Relaxed structures: amorphous SiO2/HfO2 with an oxide layer of 50% Ga and 50% Te

Each slab has the added oxide between SiO2 below and HfO2 above. Learned potentials melted, quenched and relaxed it. DFT then relaxed only its middle, for up to 12 steps.

A slab (Ga4Hf24O110Si24Te4), relaxed in r2SCAN:
166
Lattice="10.5 0 0 0 10.5 0 0 0 29" pbc="T T F"
O 9.456 5.36 5.129
O 4.896 7.964 5.125
O 6.75 5.894 5.151
O 4.37 0.25 5.426
O 0.571 7.324 5.426
O 1.628 4.806 5.512
O 2.514 9.02 5.527
O 4.18 5.397 5.583
Si 5.356 6.507 5.744
Si 4.083 9.208 5.85
O 6.089 2.103 5.892
O 3.513 2.834 5.87
Si 0.357 5.767 5.865
O 0.042 10.028 5.88
Si 8.049 5.33 5.956
Si 1.043 8.726 6.086
Si 4.574 1.642 6.244
Si 3.06 4.377 6.184
O 7.927 3.803 6.465
O 8.487 1.21 6.661
Si 7.349 2.369 6.873
Si 9.803 0.37 7.084
O 8.207 6.273 7.277
O 5.62 6.753 7.327
O 4.476 9.098 7.43
O 0.142 5.611 7.486
O 1.114 8.47 7.678
O 4.504 1.344 7.848
O 0.369 1.413 7.788
O 2.906 4.525 7.808
O 9.441 9.755 8.212
Si 4.758 7.742 8.264
O 6.78 2.412 8.409
Si 9.351 6.058 8.39
O 3.315 7.041 8.431
Si 0.017 8.71 8.836
Si 5.408 1.864 9.061
Si 3.035 5.582 9.063
O 9.674 7.379 9.22
Si 0.63 1.59 9.395
O 8.955 4.885 9.404
O 0.912 3.136 9.588
O 5.53 8.115 9.611
O 5.828 0.567 9.936
O 1.89 0.708 9.989
O 4.652 2.912 9.969
O 1.708 5.497 9.982
O 4.207 5.544 10.23
O 9.853 1.144 10.331
O 0.629 9.022 10.291
Si 1.315 4.135 10.793
Si 8.916 4.47 10.962
O 8.252 3.02 11.082
Si 6.159 8.215 11.073
O 7.759 8.318 11.065
Si 1.601 10.031 11.084
Si 6.094 0.489 11.502
Si 8.891 1.628 11.556
O 10.434 4.481 11.595
O 2.904 9.169 11.59
Ga 4.219 3.068 11.709
O 2.44 3.512 11.725
O 7.665 0.618 11.847
O 8.042 5.499 11.805
Si 4.471 5.855 11.804
O 5.641 9.498 11.936
O 5.641 6.973 11.969
Ga 8.617 7.141 12.037
O 0.993 0.095 12.442
O 5.191 1.541 12.373
O 4.881 4.53 12.572
O 3.195 6.628 12.607
O 9.694 1.807 12.958
Te 3.352 8.405 13.308
O 9.711 7.391 13.392
Si 0.448 1.044 13.648
O 7.186 2.84 13.769
O 1.627 2.117 13.992
O 1.738 8.467 14.199
Te 5.954 1.668 14.544
O 4.252 2.531 14.543
Te 10.209 6.113 14.699
O 0.092 0.142 14.931
O 8.577 5.201 14.889
Si 2.785 1.959 15.111
Ga 8.242 3.399 15.242
O 2.94 0.377 15.477
Ga 1.477 9.71 15.655
Te 4.839 5.999 15.913
O 3.42 7.208 15.899
O 9.743 2.749 15.977
O 10.016 7.387 16.018
O 6.637 2.564 16.135
O 6.281 7.128 16.102
O 2.541 2.924 16.371
O 1.444 9.029 17.38
O 4.625 6.085 17.83
O 4.781 0.987 17.943
O 8.215 1.017 17.932
Hf 9.819 2.278 17.876
O 8.236 8.796 17.857
O 1.209 1.336 18.002
O 4.834 3.506 17.985
O 8.125 3.556 17.969
O 8.283 6.292 17.995
O 1.262 6.429 17.965
O 4.787 8.654 17.989
Hf 9.917 7.553 18.056
Hf 2.971 7.687 18.1
Hf 3.166 2.275 18.152
Hf 6.609 7.654 18.19
Hf 6.502 2.348 18.298
O 10.274 3.882 19.113
O 2.814 3.858 19.39
Hf 8.279 4.925 19.429
O 10.153 9.075 19.427
Hf 4.766 10.131 19.445
Hf 8.302 10.189 19.43
Hf 1.231 10.373 19.406
Hf 4.761 4.872 19.495
Hf 1.26 5.159 19.506
O 2.874 9.104 19.552
O 6.552 9.074 19.701
O 6.504 3.811 19.813
O 6.426 6.335 19.809
O 3.027 1.095 19.907
O 6.502 1.069 19.918
O 9.952 1.087 19.902
O 3.08 6.405 19.863
O 9.984 6.351 19.906
O 1.247 5.204 21.56
O 4.754 5.205 21.562
O 8.247 5.202 21.564
O 1.247 10.454 21.56
O 4.757 10.454 21.561
O 8.247 10.452 21.564
O 1.246 2.478 21.753
O 4.749 2.479 21.755
O 8.246 2.477 21.761
O 1.248 7.729 21.752
O 4.751 7.729 21.756
O 8.249 7.728 21.758
Hf 2.998 1.365 22.044
Hf 6.497 1.362 22.049
Hf 9.996 1.363 22.047
Hf 2.999 6.615 22.044
Hf 6.5 6.612 22.048
Hf 9.998 6.613 22.046
Hf 1.248 3.949 23.142
Hf 4.749 3.948 23.145
Hf 8.247 3.948 23.147
Hf 1.25 9.199 23.143
Hf 4.752 9.199 23.145
Hf 8.25 9.198 23.147
O 2.997 5.241 23.514
O 6.498 5.239 23.521
O 9.996 5.241 23.518
O 3 10.491 23.513
O 6.499 10.489 23.523
O 9.998 10.491 23.519
O 2.996 2.801 23.568
O 6.495 2.798 23.575
O 9.999 2.8 23.572
O 6.5 8.048 23.574
O 2.999 8.051 23.57
O 10.001 8.05 23.57

A slab (Ga4Hf24O110Si24Te4), relaxed in r2SCAN:
166
Lattice="10.5 0 0 0 10.5 0 0 0 29" pbc="T T F"
O 3.771 7.743 5.096
O 9.585 5.311 5.199
O 9.465 2.635 5.322
O 9.933 0.17 5.374
O 1.26 6.575 5.373
O 5.697 9.625 5.376
O 1.648 9.165 5.473
O 7.476 1.032 5.736
Si 2.315 7.725 5.792
O 9.752 8.157 5.752
Si 10.224 6.617 5.937
O 6.062 6.858 5.867
Si 5.131 8.196 5.883
Si 9.016 1.282 6.09
O 4.958 1.707 6.073
Si 9.757 3.975 6.127
Si 0.182 9.459 6.089
Si 6.038 0.501 6.199
O 5.662 4.224 6.441
O 0.708 3.971 6.844
Si 4.71 3.021 7.011
O 3.136 3.356 7.039
Si 5.891 5.716 7.041
O 8.655 4.036 7.316
O 2.402 7.455 7.402
O 9.818 6.382 7.509
O 4.741 8.423 7.453
O 9.345 1.273 7.71
O 0.458 9.829 7.665
O 6.136 0.165 7.759
Si 1.774 3.389 7.909
O 4.539 5.926 7.932
O 7.151 5.95 8.03
Si 8.667 5.42 8.15
Si 3.788 7.325 8.209
O 1.317 1.88 8.34
Si 0.189 0.711 8.499
O 5.104 2.772 8.555
O 1.952 4.424 9.121
Si 5.915 10.436 9.376
O 9.079 5.142 9.67
O 3.522 7.709 9.725
O 4.364 10.202 9.767
O 10.221 0.46 10.035
O 6.475 1.289 10.102
Si 5.715 2.707 10.051
O 1.961 9.957 10.176
O 6.636 9.327 10.332
Si 3.338 9.152 10.476
O 6.864 3.732 10.684
Si 1.694 4.688 10.685
O 0.753 6.001 10.88
Si 9.643 5.973 10.913
O 4.417 2.786 10.969
O 9.089 7.455 11.034
O 0.882 3.399 11.242
Si 0.762 10.39 11.157
O 3.058 4.95 11.502
Te 8.298 3.203 11.91
O 3.268 8.735 12.014
O 0.364 9.076 12.023
Si 6.773 9.342 11.978
Si 3.896 3.695 12.208
O 9.024 5.062 12.174
O 8.355 9.676 12.243
O 0.997 1.01 12.281
Si 9.398 8.456 12.305
O 6.516 7.8 12.42
Si 1.21 2.581 12.645
O 2.791 2.756 12.918
O 5.944 10.27 13.014
O 5.041 4.198 13.116
Hf 2.649 7.339 13.389
O 7.535 3.151 13.536
O 4.431 6.684 13.579
O 9.397 7.621 13.655
O 0.278 3.115 13.799
Si 5.967 7.077 13.763
O 1.405 5.885 13.867
O 7.032 5.838 13.96
Ga 8.888 5.941 14.013
Ga 6.155 4.179 14.562
Te 2.907 0.127 14.839
O 2.659 8.736 14.767
Ga 6.114 10.004 14.852
O 6.048 8.092 15.069
Hf 1.007 4.48 15.334
O 9.468 4.983 15.347
O 5.519 2.875 15.632
O 2.391 3.034 15.628
O 7.696 10.474 15.586
O 4.587 0.089 15.752
O 5.363 5.481 15.858
O 1.788 0.235 16.275
O 2.572 5.495 16.277
Hf 4.013 3.852 16.463
Hf 5.474 7.149 16.973
Te 8.659 0.526 17.108
O 0.37 4.729 17.448
O 5.782 9.153 17.692
Te 8.991 5.503 17.794
O 3.768 2.228 17.894
O 0.331 2.273 17.928
O 7.789 4.016 17.944
O 0.533 7.348 17.897
O 3.695 7.45 17.888
O 7.2 1.36 17.983
O 7.066 6.922 18.049
Hf 2.085 6.135 18.119
Hf 1.826 1.049 18.15
O 8.602 9.525 18.22
Hf 5.259 0.589 18.32
O 4.245 4.824 18.285
O 3.427 10.311 18.724
O 0.668 10.249 18.991
Ga 7.429 2.92 19.435
Hf 7.132 8.516 19.424
Hf 0.249 3.494 19.482
Hf 0.206 8.469 19.473
Hf 3.705 3.466 19.579
O 2.001 4.697 19.566
O 9.507 5.116 19.576
Hf 3.94 8.602 19.584
O 5.616 2.396 19.82
O 5.712 10.067 19.938
O 2.063 2.176 19.966
O 9.05 2.296 20.017
O 2.1 7.612 19.97
O 8.932 7.714 20.033
O 5.506 7.42 20.051
O 3.801 3.405 21.645
O 7.3 3.406 21.648
O 0.296 3.406 21.651
O 0.301 8.657 21.661
O 3.803 8.658 21.661
O 7.304 8.66 21.662
O 0.3 0.879 21.848
O 3.8 0.878 21.848
O 0.302 6.131 21.849
O 3.802 6.131 21.844
O 7.301 6.133 21.85
O 7.3 0.878 21.855
Hf 2.05 1.995 22.131
Hf 5.55 1.994 22.133
Hf 9.049 1.996 22.137
Hf 2.052 7.248 22.142
Hf 5.551 7.249 22.141
Hf 9.052 7.249 22.143
Hf 0.3 4.659 23.235
Hf 3.8 4.658 23.23
Hf 7.299 4.658 23.233
Hf 0.3 9.913 23.244
Hf 3.8 9.912 23.245
Hf 7.3 9.91 23.248
O 2.051 3.366 23.6
O 5.549 3.364 23.602
O 9.047 3.366 23.608
O 2.05 8.619 23.615
O 5.552 8.616 23.617
O 9.053 8.618 23.618
O 2.05 0.562 23.666
O 5.547 0.559 23.669
O 9.051 0.561 23.669
O 2.052 5.807 23.663
O 5.548 5.805 23.662
O 9.05 5.806 23.663

A slab (Ga4Hf24O110Si24Te4), relaxed in r2SCAN:
166
Lattice="10.5 0 0 0 10.5 0 0 0 29" pbc="T T F"
O 0.125 0.099 5.062
O 0.422 7.996 5.12
O 2.744 9.601 5.269
O 8.546 9.056 5.366
O 8.246 1.367 5.487
Si 1.164 9.407 5.528
O 8.871 6.288 5.63
O 7.656 3.997 5.671
Si 9.131 0.048 5.769
Si 9.46 7.758 5.85
O 4.395 0.877 6.219
O 6.388 6.367 6.206
O 4.925 8.612 6.284
Si 7.702 5.45 6.405
Si 7.792 2.586 6.476
Si 3.871 9.848 6.454
O 3.899 6.18 6.927
O 3.931 3.467 7.03
Si 5.206 7.167 6.967
O 6.352 2.299 7.13
O 1.158 9.436 7.14
Si 4.771 2.083 7.262
O 9.299 10.493 7.399
O 9.624 7.905 7.486
O 8.867 2.793 7.688
Si 3.706 4.853 7.862
Si 10.282 9.322 7.946
O 7.91 5.144 8.011
O 3.472 9.816 8.042
O 5.641 7.363 8.532
O 2.251 5.004 8.561
O 4.45 1.598 8.775
Si 8.786 3.986 8.799
O 4.895 4.914 8.998
O 10.132 4.884 9.027
Si 3.479 0.388 9.258
O 2.039 1.163 9.408
O 10.44 9.407 9.532
Si 1.109 4.841 9.737
Si 5.587 6.223 9.674
O 8.259 3.337 10.162
O 7.078 5.923 10.275
O 1.018 3.361 10.411
O 3.801 10.182 10.634
Si 1.542 1.861 10.772
O 1.052 6.123 10.774
Te 8.708 6.628 10.84
O 4.802 6.734 10.94
Si 10.377 9.783 11.103
O 0.522 0.742 11.413
O 8.826 9.86 11.57
Si 8.224 3.675 11.76
O 5.751 1.563 11.928
O 2.664 2.186 11.893
O 3.256 4.837 11.858
O 9.07 5.11 11.851
O 0.526 8.494 11.86
O 6.226 9.243 11.892
Ga 4.908 10.48 12.018
Si 1.315 7.077 12.144
O 6.704 3.914 12.258
Si 4.031 6.251 12.26
O 2.872 7.394 12.337
O 8.073 7.479 12.384
Si 7.684 9.097 12.437
O 8.987 2.67 12.744
Si 3.007 3.519 12.784
Si 5.839 2.724 13.013
O 4.385 3.2 13.54
O 0.766 6.409 13.49
O 4.894 6.057 13.564
O 4.075 10.467 13.685
O 1.803 3.757 13.834
O 7.846 9.418 14.033
O 6.638 2.338 14.358
Te 1.464 1.132 14.699
Hf 8.523 2.489 14.717
Ga 1.6 5.36 14.756
O 4.169 8.047 15.146
O 10.089 1.026 15.159
O 2.046 9.887 15.323
Ga 4.669 6.224 15.391
Te 8.178 8.117 15.424
Te 4.029 9.821 15.439
O 8.993 4.184 15.531
O 3.028 5.592 15.903
O 2.046 2 16.193
O 9.46 9.264 16.19
O 0.618 5.517 16.305
O 6.155 5.733 16.259
O 8.074 1.409 16.381
O 6.814 8.761 16.448
Si 9.263 0.335 16.761
Si 9.787 4.754 16.826
O 8.907 5.937 17.605
O 0.055 0.618 17.707
O 10.47 3.545 17.731
O 5.546 3.409 17.925
Hf 2.134 5.726 18.002
O 3.573 7.092 18.036
O 5.617 0.182 18.078
Hf 6.786 5.196 18.053
O 2.709 3.705 18.195
O 0.899 7.381 18.227
O 8.308 10.468 18.171
O 2.599 0.023 18.258
Hf 1.621 1.975 18.284
O 8.029 3.553 18.258
Hf 6.789 1.898 18.453
O 6.402 7.135 18.581
Hf 6.827 9.033 18.59
Ga 1.74 8.916 18.803
Hf 4.215 0.15 19.633
Hf 4.247 3.611 19.582
Hf 9.522 3.71 19.646
O 0.369 5.31 19.592
Hf 9.778 6.976 19.621
Hf 9.638 0.229 19.72
O 5.539 5.185 19.725
Hf 4.596 7.045 19.725
O 0.256 1.976 19.831
O 5.432 1.877 19.947
O 0.207 9.058 19.854
O 2.918 1.874 20.005
O 3.049 5.479 20.02
O 8.232 8.78 20.045
O 5.423 8.997 19.984
O 8.164 1.8 20.079
O 8.341 5.45 20.106
O 3.003 8.8 20.133
O 4.123 0.126 21.745
O 4.123 7.125 21.747
O 9.375 0.127 21.757
O 4.123 3.632 21.75
O 9.374 3.629 21.758
O 9.376 7.124 21.757
O 1.596 0.125 21.943
O 6.848 0.127 21.947
O 1.594 3.629 21.938
O 6.849 3.627 21.948
O 1.593 7.123 21.944
O 6.847 7.127 21.95
Hf 2.712 1.878 22.225
Hf 7.965 1.877 22.238
Hf 2.714 5.377 22.23
Hf 7.965 5.379 22.241
Hf 2.711 8.875 22.227
Hf 7.963 8.877 22.239
Hf 0.131 0.125 23.338
Hf 5.373 0.125 23.332
Hf 0.131 3.626 23.339
Hf 5.377 3.627 23.335
Hf 0.129 7.124 23.342
Hf 5.373 7.126 23.336
O 4.08 1.878 23.699
O 9.335 1.877 23.712
O 4.079 5.385 23.709
O 9.333 5.382 23.718
O 4.08 8.878 23.7
O 9.336 8.878 23.711
O 1.278 1.879 23.755
O 6.522 1.877 23.759
O 1.277 5.372 23.762
O 6.521 5.375 23.763
O 1.278 8.873 23.76
O 6.522 8.877 23.763

A slab (Ga4Hf24O110Si24Te4), relaxed in r2SCAN:
166
Lattice="10.5 0 0 0 10.5 0 0 0 29" pbc="T T F"
O 7.008 1.477 5.125
O 7.602 4.289 5.158
O 7.91 9.407 5.211
O 3.692 1.853 5.326
O 3.615 4.779 5.426
O 8.846 6.849 5.384
O 2.352 7.379 5.501
O 5.194 10.15 5.529
O 0.074 8.82 5.734
O 2.514 9.981 5.827
Si 6.789 10.482 5.77
Si 7.038 2.917 5.895
Si 9.007 8.393 5.936
Si 7.943 5.652 6.031
Si 3.836 0.393 6.079
Si 3.943 3.288 6.08
Si 2.973 6.073 6.248
Si 1.629 8.667 6.222
O 6.534 6.389 6.343
O 5.534 3.272 6.436
O 1.665 5.462 7
O 8.116 2.613 7.061
O 2.869 3.189 7.31
O 4.109 6.675 7.254
O 8.678 5.124 7.395
O 6.96 10.434 7.391
O 8.649 8.45 7.535
O 0.127 3.354 7.613
O 3.984 0.674 7.685
Si 5.672 6.67 7.674
Si 1.584 4.051 7.778
O 1.655 8.47 7.848
Si 9.042 3.619 7.909
Si 7.398 9.168 8.311
O 6.181 8.06 8.37
O 5.913 5.393 8.642
Si 3.587 0.572 9.229
O 1.83 4.342 9.341
Si 1.671 8.783 9.429
O 8.806 3.457 9.478
O 2.18 10.321 9.524
O 7.934 9.808 9.669
O 3.402 2.063 9.788
O 2.822 7.893 10.101
O 4.842 10.437 10.057
Si 5.604 5.188 10.246
O 0.324 8.465 10.271
O 5.375 3.616 10.558
O 4.247 5.925 10.676
Si 9.314 3.026 10.95
Si 1.662 4.272 10.931
Si 8.284 0.01 11.086
O 9.129 1.413 11.08
Si 4.1 2.753 11.06
O 6.732 5.768 11.229
O 9.111 6.642 11.186
Si 3.003 6.768 11.223
O 0.362 3.387 11.252
O 1.686 5.826 11.401
Si 5.311 0.226 11.592
Si 9.927 8.005 11.571
O 6.886 0.421 11.749
O 2.925 3.622 11.734
O 9.042 9.346 11.904
O 8.499 4.002 11.951
Si 8.14 5.611 12.018
O 4.624 1.618 12.089
O 4.876 9.48 12.483
O 3.292 7.442 12.66
O 0.163 7.706 12.962
O 2.343 9.916 13.207
Si 3.587 8.928 13.261
O 8.122 5.968 13.572
O 1.488 5.217 14.446
Ga 0.424 6.7 14.451
Te 0.916 9.966 14.694
O 7.351 0.798 14.823
O 4.13 8.634 14.791
Te 5.325 6.915 14.855
Te 7.099 2.666 14.958
O 6.822 8.095 14.999
O 1.439 8.113 15.11
Ga 8.066 6.698 15.277
Te 2.29 4.272 15.857
O 9.756 6.534 15.882
O 6.545 5.831 16.026
O 2.212 10.277 15.99
O 5.657 2.709 16.145
O 8.549 2.606 16.165
O 0.964 3.021 16.224
O 9.939 9.992 16.2
Ga 8.427 0.642 16.39
O 4.184 6.739 16.399
Ga 2.887 8.466 16.36
O 1.801 5.309 17.357
O 6.981 0.626 17.715
O 1.44 8.113 17.799
O 3.874 8.759 17.876
O 9.424 1.058 18.043
O 4.277 4.45 18.001
O 6.826 4.442 18.047
O 4.342 1.079 18.138
Hf 0.158 2.715 18.112
O 9.7 4.586 18.111
Hf 5.665 6.098 18.084
O 6.468 8.037 18.065
O 9.376 8.078 18.139
O 1.374 1.027 18.162
Hf 5.507 2.807 18.218
Hf 0.117 6.437 18.191
Hf 0.238 9.812 18.303
Hf 5.526 9.832 18.432
O 1.703 3.127 19.348
Hf 2.866 1.108 19.519
Hf 8.2 4.495 19.529
Hf 2.922 4.703 19.507
Hf 2.805 8.118 19.526
Hf 8.097 0.983 19.597
Hf 7.981 8 19.578
O 6.933 2.625 19.666
O 6.98 6.22 19.714
O 1.644 6.342 19.65
O 4.257 6.436 19.768
O 1.704 9.766 19.803
O 6.924 9.798 19.924
O 9.486 2.758 19.966
O 4.183 2.858 19.993
O 9.471 6.313 19.974
O 9.509 9.855 19.981
O 4.239 9.84 20.056
O 3.095 4.579 21.645
O 8.344 4.569 21.645
O 3.094 8.087 21.648
O 8.344 8.072 21.649
O 3.094 1.085 21.651
O 8.344 1.068 21.651
O 0.373 1.078 21.847
O 5.624 1.076 21.844
O 0.373 4.576 21.846
O 5.623 4.576 21.84
O 0.371 8.081 21.848
O 5.623 8.079 21.843
Hf 4.508 2.827 22.13
Hf 9.759 2.825 22.132
Hf 4.511 6.328 22.126
Hf 9.761 6.325 22.131
Hf 4.507 9.828 22.133
Hf 9.757 9.828 22.135
Hf 1.844 1.081 23.238
Hf 7.093 1.071 23.235
Hf 1.849 4.579 23.233
Hf 7.096 4.571 23.23
Hf 1.846 8.082 23.235
Hf 7.095 8.072 23.233
O 3.142 2.834 23.606
O 8.388 2.82 23.603
O 3.145 6.331 23.599
O 8.393 6.316 23.604
O 3.139 9.832 23.608
O 8.388 9.816 23.609
O 0.699 2.83 23.663
O 5.947 2.824 23.658
O 0.704 6.33 23.658
O 5.951 6.325 23.654
O 0.697 9.833 23.664
O 5.946 9.824 23.661

A slab (Ga4Hf24O110Si24Te4), relaxed in r2SCAN:
166
Lattice="10.5 0 0 0 10.5 0 0 0 29" pbc="T T F"
O 0.666 5.363 5.008
O 9.705 2.914 5.09
O 4.953 0.424 5.448
O 2.442 7.147 5.377
O 10.183 0.298 5.517
O 7.594 1.298 5.528
O 0.193 8.203 5.614
O 2.316 9.972 5.614
Si 10.303 4.247 5.823
Si 0.956 6.766 5.831
Si 9.18 1.547 5.866
O 4.221 5.457 5.856
O 5.508 2.968 5.984
Si 6.073 1.426 6.13
O 6.653 5.391 6.121
O 4.506 8.368 6.076
Si 0.749 9.684 6.08
Si 3.874 9.891 6.151
O 9.153 5.271 6.282
Si 3.725 6.947 6.313
Si 5.353 4.503 6.501
O 0.578 3.699 7.145
Si 7.882 5.614 7.127
O 0.909 6.389 7.43
O 9.308 1.839 7.465
O 6.154 0.969 7.696
O 0.769 9.697 7.713
O 3.804 10.355 7.715
O 7.91 7.113 7.777
O 3.369 6.848 7.91
O 5.13 4.514 8.122
Si 10.492 2.656 8.24
O 7.689 4.542 8.348
O 1.204 1.643 8.618
Si 2.011 6.292 8.616
Si 4.909 0.551 8.665
Si 1.009 0.079 9.052
Si 6.315 4.678 9.213
O 2.173 4.843 9.309
Si 7.67 7.1 9.402
O 9.901 3.375 9.539
O 4.434 1.777 9.611
O 5.482 9.959 9.716
O 6.324 6.22 9.752
O 1.434 7.252 9.807
O 10.141 10.471 9.917
O 7.623 8.58 9.962
O 8.888 6.335 10.136
O 2.22 10.148 10.055
O 6.268 3.552 10.35
Si 6.742 9.719 10.68
O 7.722 0.511 10.758
Si 4.949 2.714 10.844
Si 2.405 4.474 10.879
Si 10.183 3.337 11.12
O 3.843 3.863 11.057
Si 9.267 0.452 11.169
O 1.271 3.441 11.378
Si 1.329 7.094 11.421
Si 2.47 9.835 11.634
O 9.707 1.919 11.709
Si 9.061 6.04 11.718
O 2.268 5.817 11.781
O 9.381 4.467 11.899
O 3.993 9.669 12.032
O 10.396 6.853 12.11
O 1.797 8.454 12.089
O 6.452 9.327 12.211
O 5.215 2.019 12.261
O 1.786 0.538 12.524
O 9.627 10.037 12.485
O 7.825 6.473 12.623
O 5.031 7.253 12.921
Si 5.073 8.863 12.95
Te 0.317 0.478 13.735
O 4.438 4.645 13.738
Ga 5.463 2.988 13.783
Hf 6.318 5.92 13.826
O 6.909 4.057 13.901
O 4.959 9.352 14.485
O 0.793 9.429 14.591
Te 3.24 5.597 14.909
Te 8.726 8.05 14.99
O 1.683 2.179 15.181
O 5.075 2.201 15.407
O 7.452 6.647 15.443
O 4.843 6.415 15.59
O 10.215 7.099 15.675
O 2.68 7.747 16.099
Ga 0.98 8.378 16.148
O 3.062 4.251 16.155
O 9.953 1.267 16.271
Te 0.323 2.907 16.292
Hf 4.303 8.865 16.307
O 8.731 9.355 16.288
Hf 3.399 2.066 16.485
O 3.26 0.028 16.79
Ga 6.316 2.262 17.071
O 6.397 0.463 17.184
O 5.993 8.136 17.204
O 6.912 3.987 17.355
Hf 6.161 6.058 17.366
O 0.639 9.319 17.651
O 1.449 2.696 17.78
Hf 9.326 0.184 17.985
O 4.6 2.591 17.956
O 8.407 2.068 18.369
O 4.065 8.912 18.516
O 4.753 6.024 18.652
Hf 6.113 9.722 18.75
O 7.515 5.978 18.803
Hf 2.227 9.954 18.838
O 8.102 9.352 18.903
O 0.311 0.635 19.29
Hf 8.034 3.851 19.317
O 2.82 1.173 19.52
O 2.227 6.527 19.611
O 5.549 0.673 19.903
Hf 3.994 7.339 19.914
Hf 4.533 2.334 19.977
Hf 1.078 2.397 19.969
O 9.587 5.956 20.032
Hf 8.222 7.521 19.998
O 9.826 3.348 20.298
O 6.318 3.498 20.29
Ga 0.617 6.897 20.305
O 6.166 8.258 20.309
O 9.944 8.469 20.445
O 2.76 3.451 20.472
O 2.627 8.919 20.477
O 0.985 2.196 22.084
O 4.488 2.193 22.079
O 7.987 2.197 22.079
O 0.994 7.446 22.066
O 4.488 7.445 22.077
O 7.987 7.447 22.07
O 0.993 4.721 22.268
O 4.491 4.721 22.269
O 7.991 4.724 22.267
O 0.992 9.976 22.263
O 4.493 9.972 22.276
O 7.99 9.975 22.27
Hf 9.741 8.862 22.549
Hf 2.742 3.606 22.563
Hf 6.241 3.607 22.558
Hf 9.74 3.609 22.564
Hf 2.74 8.858 22.555
Hf 6.241 8.859 22.56
Hf 0.99 0.941 23.664
Hf 4.492 0.944 23.665
Hf 7.991 0.946 23.663
Hf 0.994 6.198 23.652
Hf 4.492 6.192 23.66
Hf 7.992 6.197 23.655
O 2.74 2.238 24.039
O 6.239 2.238 24.034
O 9.734 2.242 24.041
O 2.735 7.49 24.03
O 6.244 7.487 24.032
O 9.742 7.492 24.02
O 2.743 5.048 24.084
O 6.242 5.046 24.083
O 9.743 5.052 24.082
O 2.737 10.295 24.083
O 6.244 10.296 24.091
O 9.743 10.298 24.08
